Relaxed surfaces of Zr3C3Sc2O3 (P21/m)

Miller indices refer to the conventional cell with roughly a = 5.8 Å, b = 3.4 Å, c = 13.5 Å, beta = 90.1°. A slab's termination, or an adsorbate's site, needn't be the most stable one. Unless it was free, the lattice is the bulk crystal's, which may come from another functional.

A (001) slab with H added as an adsorbate (C12HO12Sc8Zr12), relaxed in r2SCAN with the first 24 atoms held:
45
Lattice="3.3561 5.7866 0 -3.3561 5.7866 0 0 0 27.273" pbc="T T F"
O 0.839 3.397 6.152
O 0.839 9.183 6.152
O -0.839 6.332 6.297
O 2.517 6.332 6.297
Sc -0.839 2.497 6.819
Sc -0.839 8.284 6.819
Sc -2.517 5.313 6.915
Sc 0.839 5.313 6.915
O 0.839 1.455 8.448
O 0.839 7.242 8.448
C -0.839 4.327 8.46
C -0.839 10.114 8.46
Zr 0.839 3.401 9.642
Zr 0.839 9.188 9.642
Zr -0.839 6.214 9.684
Zr 2.517 6.214 9.684
C -2.517 5.33 10.991
C 0.839 5.33 10.991
C -0.839 2.379 11.053
C -0.839 8.165 11.053
Zr 0.839 1.459 12.361
Zr -0.839 4.328 12.412
Zr 0.839 7.246 12.361
Zr -0.839 10.114 12.412
C 0.839 3.4 13.756
C -0.848 6.244 13.803
C 2.526 6.244 13.803
C 0.839 9.191 13.772
Zr -2.517 5.347 15.045
Zr -0.846 2.378 15.099
Zr 0.839 5.35 15.082
Zr -0.832 8.164 15.099
C 0.839 1.458 16.389
O -0.765 4.347 16.42
O 2.443 4.347 16.42
C 0.839 7.229 16.38
Sc 0.839 3.234 17.843
Sc -0.913 6.315 17.802
Sc 2.591 6.315 17.802
Sc 0.839 9.068 17.964
O -2.517 5.248 18.524
O -0.821 2.406 18.657
O -0.857 8.193 18.657
O 0.839 5.265 18.76
H 0.839 5.231 19.723
